Relaxed structures from a DFT study of the gas-phase reaction Al(CH3)3 + Si(O)(OSiH3)3 → Al(CH2)(CH3)2 + Si(OH)(OSiH3)3; second reactant: a molecular model of a non-bridging oxygen, surface modeled: silica

They can include metastable forms and fragments. Learned potentials proposed many of the starting structures.

The reactants' complex (1 Al, 3 C, 18 H, 4 O and 4 Si atoms, doublet), relaxed in ωB97X-D3(BJ):
30
pbc="F F F"
Al 0.81 -1.461 -0.04
C 2.325 -0.798 1.003
H 2.028 -0.013 1.718
H 2.828 -1.598 1.572
H 3.079 -0.35 0.332
C 0.692 -3.24 -0.83
H 1.307 -3.288 -1.746
H 1.061 -4.028 -0.153
H -0.34 -3.494 -1.121
C -0.652 -1.89 1.884
H -1.494 -2.285 1.308
H -0.009 -2.592 2.422
H -0.673 -0.841 2.193
O -0.213 -0.265 -0.753
Si -0.842 1.159 -0.371
O -0.567 1.517 1.2
Si 0.365 2.661 1.923
H -0.344 3.964 1.963
H 0.639 2.201 3.308
H 1.651 2.824 1.198
O -2.449 1.131 -0.608
Si -3.443 -0.047 -1.174
H -4.834 0.462 -1.112
H -3.334 -1.267 -0.328
H -3.102 -0.404 -2.574
O -0.183 2.348 -1.269
Si 1.126 2.383 -2.262
H 0.792 1.788 -3.581
H 2.253 1.623 -1.66
H 1.526 3.8 -2.441

The reactants' complex (1 Al, 3 C, 18 H, 4 O and 4 Si atoms, doublet), relaxed in ωB97X-D3(BJ):
30
pbc="F F F"
Al -0.254 1.22 -1.097
C -2.537 1.051 -0.21
H -2.207 0.729 0.783
H -2.844 2.091 -0.357
H -2.886 0.295 -0.92
C 0.341 2.613 0.139
H -0.066 3.604 -0.122
H 1.442 2.694 0.118
H 0.057 2.4 1.183
C -0.744 1.522 -2.961
H -1.302 0.671 -3.384
H 0.166 1.649 -3.576
H -1.352 2.432 -3.094
O 0.189 -0.403 -0.701
Si 0.336 -1.317 0.608
O 1.9 -1.652 0.916
Si 3.303 -1.056 0.304
H 4.391 -1.371 1.26
H 3.6 -1.677 -1.012
H 3.209 0.418 0.132
O -0.482 -2.706 0.401
Si -1.367 -3.264 -0.864
H -2.459 -2.309 -1.196
H -0.516 -3.453 -2.066
H -1.964 -4.561 -0.466
O -0.276 -0.558 1.92
Si 0.43 0.081 3.26
H 1.723 0.726 2.914
H -0.496 1.104 3.807
H 0.664 -0.973 4.278
